Relaxed structures from a DFT study of O on N's site at the threading edge (a-type) dislocation in GaN (P63mc)

They can include metastable forms and reference structures, such as a clean host or a free molecule. Learned potentials proposed many of the starting structures, and made any amorphous part.

The defect in the perfect supercell (Ga336N335O, charge -1), relaxed in r2SCAN:
672
Lattice="17.5099 -19.2996 0 20.6935 19.2996 0 0 0 10.3674" pbc="T T T"
Ga 17.51 -17.537 0.023
Ga 15.853 -14.667 0.023
Ga 19.167 -14.667 0.023
Ga 17.51 -11.936 0.005
Ga 3.194 1.832 0.005
Ga 35.009 1.832 0.005
N 17.51 -17.456 1.948
N 15.923 -14.708 1.948
N 19.096 -14.708 1.948
N 11.142 -11.948 1.949
N 23.877 -11.947 1.949
N 9.55 -9.191 1.949
N 12.734 -9.19 1.949
N 22.286 -9.19 1.949
N 25.469 -9.19 1.949
N 7.959 -6.434 1.948
N 11.142 -6.433 1.949
N 14.326 -6.432 1.949
N 17.51 -6.431 1.949
N 20.694 -6.432 1.949
N 23.877 -6.433 1.949
N 27.061 -6.433 1.948
N 30.244 -6.434 1.948
N 6.368 -3.677 1.949
N 9.551 -3.676 1.949
N 12.735 -3.675 1.948
N 15.918 -3.675 1.949
N 19.102 -3.675 1.949
N 22.285 -3.675 1.948
N 25.469 -3.676 1.948
N 28.652 -3.677 1.949
N 31.835 -3.677 1.949
N 7.96 -0.92 1.949
N 11.143 -0.919 1.949
N 14.327 -0.918 1.948
N 17.51 -0.918 1.948
N 20.693 -0.918 1.948
N 23.877 -0.918 1.948
N 27.06 -0.919 1.949
N 30.243 -0.92 1.949
N 9.552 1.838 1.949
N 12.735 1.838 1.948
N 15.919 1.839 1.948
N 19.102 1.839 1.948
N 22.285 1.838 1.948
N 25.468 1.838 1.948
N 28.651 1.838 1.949
N 7.96 4.595 1.949
N 11.144 4.595 1.949
N 14.327 4.595 1.948
N 17.51 4.595 1.948
N 20.693 4.595 1.948
N 23.876 4.595 1.948
N 27.06 4.595 1.949
N 30.244 4.595 1.949
N 9.552 7.352 1.949
N 12.735 7.352 1.948
N 15.918 7.352 1.948
N 19.102 7.352 1.948
N 22.285 7.352 1.948
N 25.468 7.352 1.948
N 28.652 7.352 1.949
N 11.143 10.109 1.948
N 14.326 10.109 1.948
N 17.51 10.108 1.948
N 20.693 10.108 1.948
N 23.877 10.108 1.948
N 27.06 10.109 1.948
N 15.918 12.865 1.948
N 19.101 12.865 1.949
N 22.285 12.865 1.949
N 25.469 12.865 1.948
N 17.509 15.623 1.949
N 20.693 15.623 1.949
N 23.877 15.623 1.949
N 22.284 -14.705 1.95
N 14.327 -11.948 1.95
N 17.51 -11.945 1.954
N 20.693 -11.948 1.95
N 15.918 -9.189 1.95
N 19.102 -9.188 1.95
N 1.592 -0.918 1.95
N 4.777 -0.92 1.95
N 33.426 -0.921 1.95
N 36.611 -0.918 1.95
N 3.185 1.837 1.954
N 6.369 1.838 1.95
N 31.834 1.837 1.95
N 35.018 1.837 1.954
N 33.429 4.594 1.95
Ga 14.317 -15.629 2.596
Ga 17.51 -15.624 2.599
Ga 20.702 -15.628 2.596
Ga 12.731 -12.865 2.59
Ga 15.918 -12.856 2.596
Ga 19.102 -12.856 2.596
Ga 22.289 -12.864 2.59
Ga 11.141 -10.108 2.588
Ga 14.325 -10.105 2.589
Ga 17.51 -10.101 2.591
Ga 20.695 -10.105 2.589
Ga 23.879 -10.108 2.588
Ga 27.062 -10.109 2.587
Ga 9.551 -7.352 2.587
Ga 12.734 -7.35 2.588
Ga 25.469 -7.351 2.587
Ga 28.652 -7.353 2.587
Ga 15.918 -7.348 2.588
Ga 19.102 -7.348 2.588
Ga 22.286 -7.35 2.588
Ga 4.777 -4.597 2.588
Ga 7.96 -4.596 2.587
Ga 11.143 -4.595 2.587
Ga 14.326 -4.593 2.587
Ga 17.51 -4.592 2.587
Ga 20.694 -4.593 2.587
Ga 23.877 -4.594 2.587
Ga 27.06 -4.595 2.587
Ga 30.243 -4.597 2.587
Ga 3.187 -1.842 2.589
Ga 6.371 -1.841 2.588
Ga 9.553 -1.839 2.587
Ga 12.735 -1.837 2.587
Ga 15.918 -1.837 2.587
Ga 19.102 -1.837 2.587
Ga 22.285 -1.837 2.587
Ga 25.468 -1.838 2.587
Ga 28.65 -1.839 2.588
Ga 31.832 -1.841 2.588
Ga 35.016 -1.842 2.589
Ga 1.6 0.913 2.596
Ga 4.783 0.915 2.591
Ga 7.963 0.918 2.588
Ga 11.145 0.919 2.587
Ga 14.327 0.92 2.587
Ga 17.51 0.92 2.587
Ga 20.693 0.92 2.587
Ga 23.876 0.919 2.587
Ga 27.058 0.919 2.587
Ga 30.24 0.917 2.588
Ga 33.42 0.914 2.591
Ga 36.603 0.913 2.596
Ga 6.372 3.675 2.589
Ga 9.553 3.676 2.588
Ga 12.736 3.676 2.587
Ga 15.919 3.676 2.587
Ga 19.102 3.676 2.587
Ga 22.285 3.676 2.587
Ga 25.467 3.676 2.587
Ga 28.65 3.676 2.588
Ga 31.831 3.675 2.589
Ga 7.961 6.434 2.588
Ga 11.144 6.433 2.587
Ga 14.327 6.433 2.587
Ga 17.51 6.433 2.587
Ga 20.693 6.433 2.587
Ga 23.876 6.433 2.587
Ga 27.059 6.433 2.587
Ga 30.242 6.434 2.588
Ga 12.735 9.19 2.587
Ga 15.918 9.19 2.587
Ga 19.101 9.189 2.587
Ga 22.285 9.19 2.587
Ga 25.468 9.19 2.587
Ga 28.651 9.19 2.587
Ga 14.326 11.946 2.587
Ga 17.509 11.946 2.587
Ga 20.693 11.946 2.587
Ga 23.877 11.946 2.587
Ga 27.061 11.947 2.587
Ga 15.916 14.702 2.588
Ga 19.101 14.702 2.588
Ga 22.286 14.702 2.588
Ga 20.693 17.457 2.59
N 14.326 -15.623 4.546
N 20.694 -15.623 4.546
N 12.733 -12.866 4.543
N 15.918 -12.866 4.546
N 19.102 -12.866 4.546
N 22.286 -12.866 4.543
N 11.142 -10.109 4.541
N 14.326 -10.108 4.542
N 17.51 -10.107 4.543
N 20.694 -10.108 4.542
N 23.878 -10.108 4.541
N 27.061 -10.109 4.54
N 9.551 -7.352 4.54
N 12.735 -7.351 4.541
N 15.918 -7.35 4.541
N 19.102 -7.35 4.541
N 22.285 -7.351 4.541
N 25.469 -7.352 4.54
N 28.652 -7.352 4.54
N 4.776 -4.596 4.541
N 7.96 -4.596 4.54
N 11.143 -4.595 4.54
N 14.327 -4.594 4.54
N 17.51 -4.593 4.54
N 20.694 -4.593 4.54
N 23.877 -4.594 4.54
N 27.06 -4.595 4.54
N 30.243 -4.596 4.54
N 3.184 -1.839 4.542
N 6.369 -1.839 4.541
N 9.552 -1.838 4.54
N 12.735 -1.837 4.54
N 15.919 -1.837 4.54
N 19.102 -1.837 4.54
N 22.285 -1.837 4.54
N 25.468 -1.838 4.54
N 28.651 -1.839 4.541
N 31.834 -1.839 4.541
N 35.019 -1.839 4.542
N 1.592 0.918 4.546
N 4.777 0.918 4.543
N 7.961 0.919 4.541
N 11.144 0.919 4.54
N 14.327 0.92 4.54
N 17.51 0.92 4.54
N 20.693 0.92 4.54
N 23.876 0.919 4.54
N 27.059 0.919 4.54
N 30.242 0.918 4.541
N 33.426 0.918 4.543
N 36.611 0.918 4.546
N 6.368 3.676 4.542
N 9.552 3.676 4.541
N 12.735 3.676 4.54
N 15.918 3.676 4.54
N 19.102 3.676 4.54
N 22.285 3.676 4.54
N 25.468 3.676 4.54
N 28.651 3.676 4.541
N 31.835 3.676 4.542
N 7.96 6.433 4.541
N 11.143 6.433 4.54
N 14.327 6.433 4.54
N 17.51 6.433 4.54
N 20.693 6.433 4.54
N 23.876 6.433 4.54
N 27.06 6.433 4.54
N 30.243 6.433 4.541
N 12.734 9.19 4.54
N 15.918 9.19 4.54
N 19.101 9.19 4.54
N 22.285 9.19 4.54
N 25.468 9.19 4.54
N 28.652 9.19 4.54
N 14.326 11.947 4.54
N 17.509 11.946 4.54
N 20.693 11.946 4.54
N 23.877 11.946 4.54
N 27.061 11.947 4.54
N 15.917 14.703 4.541
N 19.101 14.703 4.541
N 22.285 14.703 4.541
N 20.693 17.46 4.542
N 17.51 -15.624 4.551
Ga 17.51 -17.47 5.178
Ga 15.911 -14.701 5.178
Ga 19.109 -14.7 5.178
Ga 22.292 -14.702 5.181
Ga 11.139 -11.945 5.18
Ga 14.321 -11.943 5.181
Ga 17.51 -11.941 5.181
Ga 20.699 -11.943 5.181
Ga 23.881 -11.945 5.18
Ga 9.549 -9.189 5.179
Ga 12.732 -9.188 5.179
Ga 15.917 -9.186 5.18
Ga 19.103 -9.186 5.18
Ga 22.288 -9.187 5.18
Ga 25.471 -9.189 5.179
Ga 7.959 -6.434 5.179
Ga 11.142 -6.432 5.179
Ga 14.326 -6.431 5.179
Ga 17.51 -6.43 5.18
Ga 20.694 -6.43 5.179
Ga 23.878 -6.432 5.179
Ga 27.061 -6.433 5.179
Ga 30.244 -6.434 5.179
Ga 6.368 -3.678 5.179
Ga 9.552 -3.676 5.179
Ga 12.735 -3.675 5.179
Ga 15.918 -3.674 5.179
Ga 19.102 -3.674 5.179
Ga 22.285 -3.675 5.179
Ga 25.468 -3.676 5.179
Ga 28.651 -3.677 5.179
Ga 31.834 -3.678 5.179
Ga 1.593 -0.926 5.181
Ga 4.778 -0.922 5.18
Ga 7.961 -0.92 5.18
Ga 11.144 -0.919 5.179
Ga 14.327 -0.918 5.179
Ga 17.51 -0.918 5.179
Ga 20.693 -0.918 5.179
Ga 23.876 -0.918 5.179
Ga 27.059 -0.919 5.179
Ga 30.242 -0.92 5.18
Ga 33.425 -0.922 5.18
Ga 36.61 -0.926 5.181
Ga 3.189 1.835 5.181
Ga 6.372 1.837 5.18
Ga 9.554 1.838 5.179
Ga 12.736 1.838 5.179
Ga 15.919 1.839 5.179
Ga 19.102 1.839 5.179
Ga 22.285 1.839 5.179
Ga 25.467 1.838 5.179
Ga 28.65 1.838 5.179
Ga 31.831 1.837 5.18
Ga 35.014 1.835 5.181
Ga 7.963 4.596 5.18
Ga 11.145 4.595 5.179
Ga 14.327 4.595 5.179
Ga 17.51 4.595 5.179
Ga 20.693 4.595 5.179
Ga 23.876 4.595 5.179
Ga 27.058 4.595 5.179
Ga 30.24 4.596 5.18
Ga 33.421 4.597 5.181
Ga 9.553 7.353 5.179
Ga 12.735 7.352 5.179
Ga 15.918 7.352 5.179
Ga 19.101 7.352 5.179
Ga 22.285 7.352 5.179
Ga 25.468 7.352 5.179
Ga 28.65 7.353 5.179
Ga 11.143 10.109 5.179
Ga 14.326 10.109 5.179
Ga 17.51 10.108 5.179
Ga 20.693 10.108 5.179
Ga 23.877 10.108 5.179
Ga 27.06 10.109 5.179
Ga 15.917 12.864 5.179
Ga 19.101 12.864 5.179
Ga 22.285 12.864 5.179
Ga 25.469 12.865 5.179
Ga 17.508 15.62 5.179
Ga 20.693 15.619 5.18
Ga 23.878 15.62 5.179
N 17.51 -17.463 7.148
N 15.917 -14.704 7.148
N 19.102 -14.704 7.148
N 22.286 -14.704 7.135
N 11.142 -11.947 7.133
N 14.326 -11.947 7.135
N 17.51 -11.945 7.135
N 20.694 -11.947 7.135
N 23.878 -11.947 7.133
N 9.55 -9.19 7.133
N 12.734 -9.19 7.133
N 15.918 -9.188 7.133
N 19.102 -9.188 7.133
N 22.286 -9.189 7.133
N 25.47 -9.19 7.133
N 7.959 -6.434 7.132
N 11.142 -6.433 7.132
N 14.326 -6.432 7.133
N 17.51 -6.431 7.133
N 20.694 -6.432 7.133
N 23.878 -6.432 7.132
N 27.061 -6.433 7.132
N 30.244 -6.434 7.132
N 6.368 -3.677 7.133
N 9.551 -3.676 7.132
N 12.735 -3.675 7.132
N 15.918 -3.675 7.132
N 19.102 -3.675 7.132
N 22.285 -3.675 7.132
N 25.469 -3.676 7.132
N 28.652 -3.677 7.132
N 31.835 -3.677 7.133
N 1.592 -0.92 7.135
N 4.777 -0.92 7.133
N 7.96 -0.92 7.133
N 11.144 -0.919 7.132
N 14.327 -0.918 7.132
N 17.51 -0.918 7.132
N 20.693 -0.918 7.132
N 23.877 -0.918 7.132
N 27.06 -0.919 7.132
N 30.243 -0.92 7.133
N 33.426 -0.921 7.134
N 36.611 -0.92 7.135
N 3.186 1.837 7.135
N 6.369 1.838 7.134
N 9.552 1.838 7.133
N 12.736 1.838 7.132
N 15.919 1.839 7.132
N 19.102 1.839 7.132
N 22.285 1.838 7.132
N 25.468 1.838 7.132
N 28.651 1.838 7.133
N 31.834 1.837 7.134
N 35.018 1.837 7.135
N 7.96 4.596 7.133
N 11.144 4.595 7.132
N 14.327 4.595 7.132
N 17.51 4.595 7.132
N 20.693 4.595 7.132
N 23.876 4.595 7.132
N 27.059 4.595 7.132
N 30.243 4.595 7.133
N 33.427 4.595 7.135
N 9.552 7.352 7.133
N 12.735 7.352 7.132
N 15.918 7.352 7.132
N 19.101 7.352 7.132
N 22.285 7.352 7.132
N 25.468 7.352 7.132
N 28.651 7.352 7.133
N 11.143 10.109 7.132
N 14.326 10.109 7.132
N 17.51 10.108 7.132
N 20.693 10.108 7.132
N 23.877 10.108 7.132
N 27.06 10.109 7.132
N 15.918 12.865 7.132
N 19.101 12.865 7.132
N 22.285 12.865 7.132
N 25.469 12.865 7.132
N 17.509 15.622 7.133
N 20.693 15.622 7.133
N 23.877 15.622 7.133
Ga 17.51 -15.624 7.691
Ga 14.315 -15.629 7.769
Ga 20.704 -15.629 7.769
Ga 12.731 -12.864 7.772
Ga 15.917 -12.855 7.769
Ga 19.103 -12.855 7.769
Ga 22.289 -12.864 7.772
Ga 11.141 -10.108 7.771
Ga 14.325 -10.104 7.771
Ga 17.51 -10.101 7.772
Ga 20.695 -10.104 7.771
Ga 23.879 -10.107 7.771
Ga 27.062 -10.109 7.771
Ga 9.551 -7.352 7.771
Ga 25.469 -7.351 7.771
Ga 28.652 -7.353 7.771
Ga 12.734 -7.35 7.771
Ga 15.918 -7.348 7.771
Ga 19.102 -7.348 7.771
Ga 22.286 -7.35 7.771
Ga 4.777 -4.597 7.771
Ga 7.96 -4.596 7.771
Ga 11.143 -4.595 7.771
Ga 14.326 -4.593 7.771
Ga 17.51 -4.592 7.771
Ga 20.694 -4.593 7.771
Ga 23.877 -4.594 7.771
Ga 27.06 -4.595 7.771
Ga 30.243 -4.597 7.771
Ga 3.187 -1.842 7.771
Ga 6.371 -1.841 7.771
Ga 9.553 -1.839 7.771
Ga 12.735 -1.837 7.771
Ga 15.918 -1.837 7.771
Ga 19.102 -1.836 7.771
Ga 22.285 -1.837 7.771
Ga 25.468 -1.838 7.771
Ga 28.65 -1.839 7.771
Ga 31.832 -1.841 7.771
Ga 35.016 -1.842 7.771
Ga 1.601 0.912 7.769
Ga 4.782 0.915 7.772
Ga 7.963 0.918 7.771
Ga 11.145 0.919 7.771
Ga 14.327 0.92 7.771
Ga 17.51 0.92 7.771
Ga 20.693 0.92 7.771
Ga 23.876 0.919 7.771
Ga 27.058 0.919 7.771
Ga 30.24 0.917 7.771
Ga 33.421 0.915 7.772
Ga 36.602 0.912 7.769
Ga 6.373 3.675 7.771
Ga 9.554 3.676 7.771
Ga 12.736 3.676 7.771
Ga 15.919 3.676 7.771
Ga 19.102 3.676 7.771
Ga 22.285 3.676 7.771
Ga 25.467 3.676 7.771
Ga 28.649 3.676 7.771
Ga 31.83 3.675 7.771
Ga 7.962 6.434 7.771
Ga 11.144 6.433 7.771
Ga 14.327 6.433 7.771
Ga 17.51 6.433 7.771
Ga 20.693 6.433 7.771
Ga 23.876 6.433 7.771
Ga 27.059 6.433 7.771
Ga 30.242 6.434 7.771
Ga 12.735 9.19 7.771
Ga 15.918 9.19 7.771
Ga 19.101 9.189 7.771
Ga 22.285 9.189 7.771
Ga 25.468 9.19 7.771
Ga 28.651 9.19 7.771
Ga 14.326 11.946 7.771
Ga 17.509 11.946 7.771
Ga 20.693 11.946 7.771
Ga 23.877 11.946 7.771
Ga 27.061 11.947 7.771
Ga 15.916 14.702 7.771
Ga 19.101 14.701 7.771
Ga 22.286 14.701 7.771
Ga 20.693 17.457 7.772
N 14.334 -15.629 9.725
O 17.51 -15.624 9.726
N 20.686 -15.629 9.725
N 12.736 -12.868 9.726
N 15.926 -12.87 9.725
N 19.093 -12.87 9.725
N 22.283 -12.867 9.726
N 11.143 -10.109 9.725
N 14.328 -10.108 9.725
N 17.51 -10.109 9.726
N 20.692 -10.108 9.725
N 23.877 -10.109 9.725
N 27.061 -10.109 9.724
N 9.551 -7.352 9.724
N 12.735 -7.352 9.724
N 15.918 -7.35 9.725
N 19.102 -7.35 9.725
N 22.285 -7.351 9.724
N 25.469 -7.352 9.724
N 28.652 -7.352 9.724
N 4.776 -4.596 9.724
N 7.96 -4.596 9.724
N 11.143 -4.595 9.724
N 14.327 -4.594 9.724
N 17.51 -4.593 9.724
N 20.694 -4.594 9.724
N 23.877 -4.595 9.724
N 27.06 -4.595 9.724
N 30.243 -4.596 9.724
N 3.185 -1.837 9.725
N 6.369 -1.839 9.725
N 9.552 -1.838 9.724
N 12.735 -1.837 9.724
N 15.919 -1.837 9.724
N 19.102 -1.837 9.724
N 22.285 -1.837 9.724
N 25.468 -1.838 9.724
N 28.651 -1.839 9.724
N 31.834 -1.839 9.725
N 35.018 -1.837 9.725
N 1.593 0.928 9.725
N 4.776 0.919 9.726
N 7.961 0.918 9.725
N 11.144 0.919 9.724
N 14.327 0.92 9.724
N 17.51 0.92 9.724
N 20.693 0.92 9.724
N 23.876 0.919 9.724
N 27.059 0.919 9.724
N 30.242 0.918 9.725
N 33.427 0.919 9.726
N 36.611 0.928 9.725
N 6.368 3.674 9.725
N 9.552 3.676 9.724
N 12.735 3.676 9.724
N 15.918 3.676 9.724
N 19.102 3.677 9.724
N 22.285 3.676 9.724
N 25.468 3.676 9.724
N 28.651 3.676 9.724
N 31.836 3.674 9.725
N 7.959 6.433 9.725
N 11.143 6.433 9.724
N 14.326 6.433 9.724
N 17.51 6.433 9.724
N 20.693 6.433 9.724
N 23.876 6.433 9.724
N 27.06 6.433 9.724
N 30.244 6.433 9.725
N 12.734 9.19 9.724
N 15.918 9.19 9.724
N 19.101 9.19 9.724
N 22.285 9.19 9.724
N 25.469 9.19 9.724
N 28.652 9.19 9.724
N 14.326 11.947 9.724
N 17.509 11.947 9.724
N 20.693 11.947 9.724
N 23.877 11.947 9.724
N 27.061 11.947 9.724
N 15.917 14.704 9.724
N 19.101 14.704 9.725
N 22.285 14.704 9.725
N 20.693 17.464 9.726
Ga 22.298 -14.703 10.366
Ga 11.139 -11.946 10.364
Ga 14.319 -11.938 10.366
Ga 20.701 -11.937 10.366
Ga 23.881 -11.945 10.364
Ga 9.549 -9.19 10.363
Ga 12.732 -9.187 10.364
Ga 15.917 -9.185 10.365
Ga 19.102 -9.184 10.365
Ga 22.288 -9.187 10.364
Ga 25.47 -9.189 10.363
Ga 7.959 -6.434 10.363
Ga 11.142 -6.432 10.363
Ga 14.326 -6.431 10.363
Ga 17.51 -6.429 10.363
Ga 20.694 -6.43 10.363
Ga 23.878 -6.432 10.363
Ga 27.061 -6.433 10.363
Ga 30.244 -6.434 10.363
Ga 6.369 -3.678 10.363
Ga 9.552 -3.677 10.363
Ga 12.735 -3.675 10.363
Ga 15.918 -3.674 10.363
Ga 19.102 -3.674 10.363
Ga 22.285 -3.675 10.363
Ga 25.468 -3.676 10.363
Ga 28.651 -3.677 10.363
Ga 31.834 -3.678 10.363
Ga 1.596 -0.931 10.366
Ga 4.78 -0.923 10.365
Ga 7.962 -0.921 10.363
Ga 11.144 -0.919 10.363
Ga 14.327 -0.918 10.363
Ga 17.51 -0.918 10.363
Ga 20.693 -0.918 10.363
Ga 23.876 -0.919 10.363
Ga 27.059 -0.919 10.363
Ga 30.241 -0.921 10.363
Ga 33.423 -0.923 10.365
Ga 36.607 -0.931 10.366
Ga 6.372 1.836 10.365
Ga 9.554 1.838 10.363
Ga 12.736 1.838 10.363
Ga 15.919 1.839 10.363
Ga 19.102 1.839 10.363
Ga 22.285 1.839 10.363
Ga 25.467 1.838 10.363
Ga 28.649 1.838 10.363
Ga 31.831 1.836 10.365
Ga 7.963 4.596 10.364
Ga 11.145 4.595 10.363
Ga 14.327 4.595 10.363
Ga 17.51 4.595 10.363
Ga 20.693 4.595 10.363
Ga 23.876 4.595 10.363
Ga 27.059 4.595 10.363
Ga 30.24 4.595 10.364
Ga 33.415 4.597 10.366
Ga 9.553 7.353 10.363
Ga 12.735 7.352 10.363
Ga 15.918 7.352 10.363
Ga 19.102 7.352 10.363
Ga 22.285 7.352 10.363
Ga 25.468 7.352 10.363
Ga 28.651 7.353 10.363
Ga 11.143 10.109 10.363
Ga 14.326 10.109 10.363
Ga 17.51 10.108 10.363
Ga 20.693 10.108 10.363
Ga 23.877 10.108 10.363
Ga 27.06 10.109 10.363
Ga 15.917 12.865 10.363
Ga 19.101 12.864 10.363
Ga 22.285 12.864 10.363
Ga 25.469 12.865 10.363
Ga 17.508 15.62 10.364
Ga 20.693 15.619 10.364
Ga 23.878 15.62 10.364
